Relaxed structures from a DFT study of O on As's site at the As core of the 30° Shockley partial in GaAs (F-43m)

They can include metastable forms and reference structures, such as a clean host or a free molecule. Learned potentials proposed many of the starting structures, and made any amorphous part.

The defect in the dipole's cell (As287Ga288O, charge -1), relaxed in r2SCAN:
576
Lattice="21.4436 -19.6645 0.9696 20.3312 19.6645 -0.8532 0 0 16.0337" pbc="T T T"
As 12.493 9.406 -0.365
Ga 28.7 10.207 -0.268
As 17.197 6.142 -0.19
Ga 19.516 6.946 -0.153
Ga 26.448 6.931 -0.198
As 19.487 9.398 -0.162
As 26.407 9.377 -0.195
Ga 14.827 10.217 -0.235
Ga 21.803 10.209 -0.152
As 14.855 12.679 -0.205
Ga 24.214 3.666 -0.099
As 24.144 6.116 -0.149
As 21.801 12.661 -0.113
Ga 17.188 13.491 -0.128
Ga 24.112 13.475 -0.142
As 24.171 15.924 -0.072
Ga 15.234 0.438 0.026
As 17.26 15.947 -0.042
Ga 19.597 16.777 -0.013
As 13.004 -0.417 0.094
Ga 26.858 -2.858 0.23
As 31.645 -3.583 0.393
Ga 31.622 -6.066 0.492
As 8.296 -7.042 0.631
Ga 10.515 -6.079 0.641
Ga 6.167 -2.967 0.667
O 10.059 -4.236 0.859
Ga 34.003 -2.802 0.862
As 6.168 -0.48 0.877
Ga 3.941 0.421 0.977
As 41.232 -0.423 1.105
Ga 38.942 0.415 1.164
As 4.238 2.868 1.205
As 34.166 -0.359 1.282
Ga 6.609 3.646 1.269
As 6.647 6.115 1.368
Ga 34.487 3.764 1.508
As 34.52 6.209 1.537
Ga 8.985 6.921 1.551
Ga 11.327 10.253 1.613
As 11.417 2.771 1.673
As 32.19 3.002 1.678
As 13.682 6.119 1.714
Ga 29.906 7 1.683
As 29.878 9.436 1.709
As 9.639 -0.778 1.775
Ga 13.73 3.655 1.783
As 27.619 6.134 1.797
Ga 16.01 6.941 1.8
As 15.996 9.4 1.783
Ga 18.322 10.213 1.84
Ga 25.252 10.186 1.82
As 18.425 2.85 1.899
As 25.381 2.854 1.909
Ga 20.737 3.663 1.915
Ga 27.678 3.679 1.853
As 20.671 6.116 1.861
Ga 22.983 6.926 1.857
As 22.945 9.377 1.851
As 25.216 12.63 1.863
As 18.336 12.67 1.88
Ga 20.658 13.487 1.902
As 23.217 -0.422 2.038
As 30.045 -0.405 1.954
Ga 25.518 0.401 2.004
As 20.724 15.943 1.983
Ga 23.05 16.766 1.961
As 13.917 -3.661 2.078
Ga 16.265 -2.875 2.118
As 16.264 -0.416 2.087
Ga 11.781 0.346 2.051
Ga 18.564 0.397 2.054
As 18.734 -16.784 2.209
Ga 21.049 -15.959 2.175
As 21.108 -13.503 2.248
Ga 21.09 -6.139 2.242
As 21.034 -3.686 2.17
Ga 23.348 -2.873 2.18
Ga 16.494 -12.657 2.31
Ga 23.43 -12.689 2.258
As 16.494 -10.207 2.326
As 23.449 -10.232 2.282
Ga 18.804 -9.398 2.281
Ga 25.775 -9.421 2.326
As 25.766 -6.962 2.297
As 18.776 -6.947 2.255
Ga 14.111 -6.095 2.31
As 28.052 -3.679 2.277
Ga 30.374 -2.819 2.318
Ga 28.091 -6.136 2.371
Ga 9.488 -3.231 2.357
Ga 32.172 0.66 2.378
As 30.449 -10.264 2.478
Ga 11.843 -9.388 2.456
As 11.816 -6.932 2.505
As 32.793 -6.933 2.533
Ga 7.175 -6.227 2.652
As 7.164 -3.792 2.716
Ga 35.135 -6.146 2.758
As 35.196 -3.687 2.845
Ga 7.547 0.323 2.757
Ga 37.554 -2.884 2.942
As 2.844 -0.432 2.982
Ga 0.561 0.416 3.041
As 37.794 -0.43 3.151
Ga 35.511 0.376 3.247
As 7.816 2.768 3.26
As 35.617 2.868 3.461
Ga 10.174 3.569 3.598
As 10.165 6.06 3.586
Ga 33.369 7.018 3.558
As 12.492 9.404 3.645
Ga 31.084 3.851 3.695
As 31.048 6.265 3.688
Ga 12.491 6.926 3.691
Ga 28.726 10.222 3.737
As 14.921 2.847 3.833
As 28.841 2.863 3.844
As 17.184 6.121 3.821
Ga 26.46 6.943 3.808
As 19.481 9.39 3.848
As 26.423 9.391 3.811
Ga 14.824 10.222 3.775
As 14.845 12.686 3.807
As 21.912 2.847 3.928
Ga 17.246 3.665 3.884
Ga 24.215 3.665 3.908
As 24.154 6.119 3.858
Ga 19.505 6.934 3.857
Ga 21.798 10.205 3.86
As 21.799 12.661 3.901
Ga 17.179 13.492 3.887
Ga 24.11 13.478 3.884
As 19.758 -0.421 4.047
Ga 22.054 0.395 4.032
Ga 28.913 0.382 3.979
As 17.242 15.949 3.98
As 24.162 15.937 3.959
Ga 19.575 16.776 4.003
As 17.502 -3.681 4.132
Ga 19.824 -2.875 4.139
As 26.627 -0.423 4.052
Ga 15.052 0.401 4.07
As 22.192 -16.785 4.174
Ga 17.58 -15.956 4.231
Ga 24.525 -15.963 4.182
As 24.528 -3.696 4.206
Ga 12.918 -2.908 4.194
Ga 26.846 -2.868 4.245
As 12.737 -0.452 4.183
As 17.636 -13.497 4.296
As 24.588 -13.505 4.265
Ga 19.948 -12.681 4.26
Ga 26.924 -12.701 4.326
As 19.96 -10.224 4.282
As 26.952 -10.235 4.344
Ga 15.329 -9.387 4.332
Ga 22.278 -9.412 4.28
As 22.259 -6.958 4.256
As 15.292 -6.937 4.298
Ga 17.601 -6.129 4.251
Ga 24.581 -6.149 4.284
As 13.026 -10.206 4.428
As 29.298 -6.935 4.402
As 31.664 -3.58 4.398
Ga 29.285 -9.411 4.454
Ga 10.664 -6.16 4.538
Ga 31.629 -6.064 4.498
As 10.625 -3.699 4.479
As 8.368 -7.001 4.627
Ga 6.144 -2.914 4.769
As 6.418 -0.455 4.837
Ga 34.047 -2.838 4.857
Ga 4.097 0.406 4.946
Ga 32.258 0.655 4.862
As 41.161 -0.423 5.136
Ga 38.873 0.42 5.208
As 4.256 2.865 5.203
As 34.384 -0.423 5.279
Ga 6.613 3.649 5.254
As 6.653 6.118 5.359
Ga 34.509 3.769 5.485
As 34.526 6.212 5.543
As 32.229 2.979 5.643
Ga 8.99 6.921 5.55
Ga 11.327 10.256 5.62
As 11.386 2.778 5.704
As 13.675 6.111 5.727
Ga 29.899 7.006 5.72
As 29.884 9.439 5.729
Ga 13.722 3.645 5.804
Ga 27.668 3.682 5.831
As 27.614 6.136 5.806
Ga 16.005 6.934 5.809
As 15.993 9.395 5.79
Ga 18.32 10.208 5.849
Ga 25.265 10.193 5.827
As 30.244 -0.349 5.947
As 18.435 2.855 5.906
As 25.373 2.852 5.918
Ga 20.745 3.667 5.921
As 20.678 6.12 5.867
Ga 22.99 6.932 5.861
As 22.955 9.383 5.859
As 25.25 12.641 5.869
As 18.337 12.665 5.887
Ga 20.657 13.485 5.914
As 16.301 -0.425 6.041
Ga 18.589 0.404 6.027
Ga 25.479 0.398 6.042
As 20.717 15.942 5.993
Ga 23.033 16.777 5.982
As 23.189 -0.426 6.065
As 18.717 -16.78 6.223
Ga 21.037 -15.955 6.187
Ga 21.084 -6.139 6.249
As 14.099 -3.709 6.204
As 21.013 -3.687 6.162
Ga 16.392 -2.88 6.161
Ga 23.331 -2.878 6.18
As 21.1 -13.498 6.259
Ga 16.498 -12.652 6.313
Ga 23.423 -12.681 6.267
As 16.489 -10.202 6.33
As 23.448 -10.224 6.29
Ga 18.8 -9.397 6.288
Ga 25.776 -9.414 6.335
As 25.773 -6.954 6.304
As 18.77 -6.945 6.26
Ga 14.152 -6.156 6.327
As 28.076 -3.661 6.28
Ga 30.402 -2.782 6.315
Ga 11.628 0.373 6.255
Ga 28.101 -6.123 6.377
As 30.451 -10.264 6.483
Ga 11.871 -9.444 6.457
As 11.863 -7.011 6.473
As 32.789 -6.931 6.544
Ga 9.517 -3.022 6.614
Ga 7.224 -6.224 6.659
As 7.221 -3.785 6.746
Ga 35.13 -6.143 6.778
As 35.183 -3.682 6.883
As 2.879 -0.42 6.929
Ga 37.538 -2.87 6.968
Ga 0.591 0.42 7.001
Ga 7.357 0.419 6.962
As 37.71 -0.408 7.209
As 9.522 -0.628 7.253
Ga 35.414 0.461 7.34
As 7.764 2.842 7.292
As 35.596 2.923 7.488
Ga 10.154 3.595 7.626
As 10.156 6.078 7.598
Ga 33.37 7.003 7.578
Ga 31.085 3.734 7.681
As 31.068 6.185 7.687
Ga 12.488 6.933 7.701
As 12.493 9.409 7.652
Ga 28.723 10.226 7.747
As 14.948 2.851 7.84
As 28.814 2.886 7.842
As 17.194 6.133 7.828
Ga 26.456 6.938 7.819
As 26.425 9.388 7.82
Ga 14.828 10.218 7.783
As 14.854 12.68 7.813
Ga 29 0.441 7.912
As 21.912 2.85 7.94
Ga 17.259 3.681 7.89
Ga 24.217 3.669 7.918
As 24.15 6.121 7.868
Ga 19.515 6.942 7.865
As 19.487 9.396 7.856
Ga 21.804 10.208 7.868
As 21.807 12.663 7.908
Ga 17.186 13.493 7.893
Ga 24.121 13.475 7.89
As 26.7 -0.411 8.028
As 17.265 15.95 7.984
As 24.154 15.929 7.966
Ga 19.604 16.779 8.024
As 12.969 -0.457 8.142
As 19.723 -0.417 8.067
Ga 15.214 0.41 8.051
Ga 22.023 0.397 8.053
As 22.197 -16.783 8.173
Ga 24.529 -15.961 8.183
Ga 17.579 -15.947 8.249
As 17.558 -3.684 8.18
As 24.534 -3.688 8.203
Ga 12.988 -2.922 8.238
Ga 19.86 -2.869 8.163
Ga 26.855 -2.86 8.241
As 17.631 -13.488 8.309
As 24.59 -13.504 8.265
Ga 19.945 -12.676 8.272
Ga 26.927 -12.707 8.328
As 19.958 -10.22 8.291
As 26.952 -10.239 8.35
Ga 22.278 -9.409 8.29
As 15.307 -6.956 8.333
As 22.261 -6.954 8.262
Ga 17.612 -6.137 8.27
Ga 24.584 -6.144 8.29
Ga 15.332 -9.405 8.352
As 29.293 -6.937 8.411
As 31.645 -3.581 8.409
As 13.024 -10.217 8.462
Ga 29.283 -9.413 8.46
Ga 10.729 -6.299 8.517
Ga 31.622 -6.064 8.508
As 10.761 -3.893 8.489
As 8.392 -7.009 8.636
Ga 6.122 -2.909 8.781
Ga 34.003 -2.8 8.879
As 6.154 -0.434 8.899
Ga 3.916 0.434 8.999
As 41.233 -0.42 9.129
Ga 38.942 0.418 9.184
As 4.226 2.88 9.223
As 34.166 -0.356 9.299
Ga 6.589 3.677 9.288
As 6.64 6.137 9.384
Ga 34.485 3.774 9.537
As 34.514 6.222 9.579
Ga 8.984 6.928 9.566
Ga 11.327 10.257 9.629
As 11.43 2.804 9.69
As 32.19 3.005 9.699
As 13.69 6.132 9.73
Ga 29.907 7.007 9.698
As 29.89 9.443 9.728
As 9.598 -0.641 9.784
Ga 13.743 3.674 9.804
As 27.622 6.138 9.814
Ga 16.017 6.949 9.817
As 16.001 9.406 9.8
Ga 25.273 10.207 9.834
As 18.434 2.859 9.918
As 25.384 2.856 9.926
Ga 20.745 3.672 9.932
Ga 27.68 3.682 9.869
As 20.68 6.125 9.878
Ga 22.993 6.939 9.873
As 22.963 9.391 9.867
Ga 18.327 10.218 9.858
As 18.343 12.675 9.897
As 25.271 12.656 9.872
Ga 20.666 13.492 9.923
As 30.045 -0.404 9.972
Ga 25.521 0.403 10.02
As 20.752 15.947 10.019
Ga 23.09 16.767 10.025
As 16.277 -0.412 10.112
As 23.222 -0.421 10.054
Ga 11.776 0.387 10.092
Ga 18.573 0.409 10.072
As 18.733 -16.781 10.227
Ga 21.048 -15.956 10.195
As 14.134 -3.703 10.244
As 21.048 -3.686 10.175
Ga 16.416 -2.865 10.187
Ga 23.358 -2.874 10.19
As 21.106 -13.5 10.265
Ga 16.491 -12.655 10.332
Ga 23.429 -12.687 10.276
As 23.446 -10.23 10.298
Ga 18.801 -9.399 10.301
Ga 25.774 -9.421 10.343
As 25.764 -6.962 10.312
As 18.777 -6.948 10.279
Ga 21.092 -6.139 10.26
As 28.048 -3.679 10.292
Ga 30.371 -2.818 10.334
As 16.489 -10.206 10.353
Ga 14.152 -6.152 10.351
Ga 28.089 -6.136 10.387
Ga 32.172 0.663 10.397
As 30.448 -10.258 10.494
Ga 11.874 -9.423 10.5
As 11.86 -6.988 10.541
As 32.791 -6.93 10.549
Ga 9.6 -3.028 10.472
Ga 7.249 -6.2 10.664
As 7.286 -3.76 10.723
Ga 35.133 -6.144 10.775
Ga 7.52 0.395 10.784
As 35.193 -3.685 10.862
Ga 37.551 -2.883 10.961
As 2.852 -0.429 11.014
Ga 0.566 0.417 11.065
As 37.793 -0.428 11.17
Ga 35.51 0.378 11.266
As 7.805 2.817 11.277
As 35.617 2.869 11.483
Ga 10.175 3.587 11.616
As 10.165 6.074 11.601
Ga 33.363 7.05 11.609
Ga 31.085 3.86 11.713
As 31.048 6.275 11.708
Ga 12.493 6.934 11.708
As 12.494 9.41 11.661
As 14.928 2.853 11.848
As 17.19 6.129 11.837
Ga 26.466 6.956 11.824
As 26.435 9.405 11.826
Ga 14.826 10.225 11.791
Ga 28.735 10.249 11.751
As 14.846 12.689 11.823
As 21.921 2.856 11.945
As 28.843 2.867 11.862
Ga 17.251 3.673 11.901
Ga 24.222 3.674 11.924
As 24.162 6.128 11.874
Ga 19.512 6.943 11.874
As 19.492 9.399 11.863
Ga 21.811 10.216 11.875
As 21.824 12.673 11.912
Ga 17.18 13.494 11.903
Ga 24.141 13.495 11.895
Ga 22.064 0.405 12.048
Ga 28.914 0.386 11.996
As 17.243 15.95 11.996
As 24.286 15.948 11.995
Ga 19.577 16.775 12.022
As 19.773 -0.415 12.063
As 26.629 -0.421 12.069
Ga 15.042 0.403 12.087
As 22.193 -16.784 12.192
Ga 24.525 -15.96 12.207
As 17.598 -3.683 12.184
As 24.528 -3.694 12.224
Ga 12.947 -2.924 12.232
Ga 19.891 -2.868 12.17
As 12.729 -0.452 12.208
Ga 17.581 -15.955 12.251
As 17.637 -13.495 12.317
As 24.588 -13.503 12.285
Ga 19.949 -12.68 12.28
As 19.961 -10.223 12.302
Ga 22.279 -9.412 12.3
As 22.261 -6.956 12.275
Ga 17.612 -6.133 12.285
Ga 24.583 -6.148 12.302
Ga 26.846 -2.866 12.262
Ga 26.923 -12.697 12.351
As 26.951 -10.232 12.364
Ga 15.331 -9.387 12.369
As 15.301 -6.944 12.36
As 29.296 -6.934 12.419
As 31.659 -3.58 12.414
As 13.015 -10.166 12.513
Ga 29.284 -9.409 12.472
Ga 10.678 -6.089 12.526
Ga 31.627 -6.064 12.515
As 10.66 -3.642 12.596
As 8.393 -6.977 12.657
Ga 6.339 -2.946 12.864
Ga 34.042 -2.839 12.872
As 6.449 -0.464 12.859
Ga 32.257 0.657 12.881
Ga 4.124 0.397 12.974
As 41.163 -0.424 13.156
Ga 38.875 0.419 13.226
As 4.265 2.86 13.222
As 34.381 -0.424 13.295
Ga 6.618 3.65 13.29
As 6.655 6.119 13.385
Ga 34.508 3.771 13.506
As 34.529 6.214 13.57
Ga 8.991 6.924 13.571
Ga 11.327 10.257 13.638
As 11.382 2.788 13.711
As 32.229 2.982 13.66
As 13.676 6.116 13.741
Ga 29.906 7.029 13.737
Ga 13.719 3.65 13.814
Ga 27.673 3.692 13.848
As 27.62 6.149 13.823
Ga 16.007 6.939 13.824
As 15.996 9.399 13.805
As 29.884 9.467 13.75
Ga 25.275 10.211 13.841
As 18.443 2.867 13.922
As 25.378 2.858 13.935
Ga 20.752 3.677 13.937
As 20.684 6.129 13.884
Ga 22.996 6.942 13.877
As 22.965 9.394 13.874
Ga 18.323 10.211 13.863
As 18.343 12.668 13.899
As 25.268 12.659 13.881
Ga 20.665 13.488 13.921
As 30.243 -0.348 13.965
Ga 18.6 0.418 14.037
As 20.736 15.943 13.998
Ga 23.064 16.765 13.977
As 16.317 -0.405 14.051
As 23.194 -0.423 14.082
Ga 25.483 0.404 14.059
As 18.721 -16.781 14.24
Ga 21.04 -15.956 14.207
As 14.184 -3.673 14.203
As 21.034 -3.685 14.204
Ga 16.45 -2.855 14.175
Ga 23.346 -2.874 14.209
As 21.104 -13.5 14.277
Ga 16.501 -12.651 14.337
Ga 23.426 -12.682 14.288
As 23.45 -10.224 14.308
Ga 18.804 -9.398 14.311
As 25.774 -6.953 14.323
As 18.779 -6.946 14.29
Ga 21.091 -6.137 14.272
As 28.074 -3.66 14.299
Ga 30.4 -2.782 14.333
Ga 11.606 0.391 14.294
As 16.494 -10.203 14.361
Ga 25.778 -9.414 14.356
Ga 14.124 -6.105 14.362
Ga 28.102 -6.122 14.395
As 30.451 -10.262 14.501
Ga 11.835 -9.298 14.529
As 32.789 -6.93 14.56
As 11.776 -6.817 14.593
Ga 7.226 -6.139 14.677
Ga 35.129 -6.143 14.794
As 7.567 -3.739 14.818
As 35.179 -3.683 14.897
As 2.891 -0.428 14.946
Ga 37.533 -2.873 14.98
Ga 0.602 0.416 15.017
Ga 7.405 0.357 14.989
Ga 10.271 -3.16 15.195
As 37.709 -0.412 15.224
As 9.564 -0.738 15.317
As 7.784 2.801 15.308
Ga 35.414 0.454 15.354
As 35.6 2.914 15.5
Ga 10.156 3.59 15.641
As 10.157 6.074 15.616
Ga 33.361 7.024 15.589
Ga 31.085 3.738 15.697
As 31.067 6.191 15.702
Ga 12.487 6.93 15.718
As 14.954 2.872 15.849
Ga 29 0.444 15.93
As 28.814 2.889 15.859
Ga 17.263 3.694 15.905
Ga 12.703 -2.874 15.975
As 26.7 -0.409 16.046
As 21.91 2.848 15.956
As 19.721 -0.415 16.082
Ga 22.022 0.396 16.069
As 22.204 -16.786 16.191
Ga 24.538 -15.968 16.202
As 17.547 -3.678 16.213
As 24.538 -3.686 16.232
Ga 19.852 -2.867 16.195
Ga 17.582 -15.951 16.265
As 17.637 -13.493 16.326
As 24.594 -13.509 16.284
Ga 19.95 -12.679 16.29
As 19.965 -10.222 16.31
Ga 22.282 -9.41 16.309
As 22.267 -6.954 16.283
Ga 17.601 -6.131 16.287
Ga 24.588 -6.142 16.309
Ga 26.931 -12.712 16.352
As 26.954 -10.243 16.371
Ga 15.327 -9.386 16.373
As 15.291 -6.938 16.352
As 29.294 -6.938 16.429
As 13.013 -10.185 16.474
Ga 29.284 -9.414 16.479
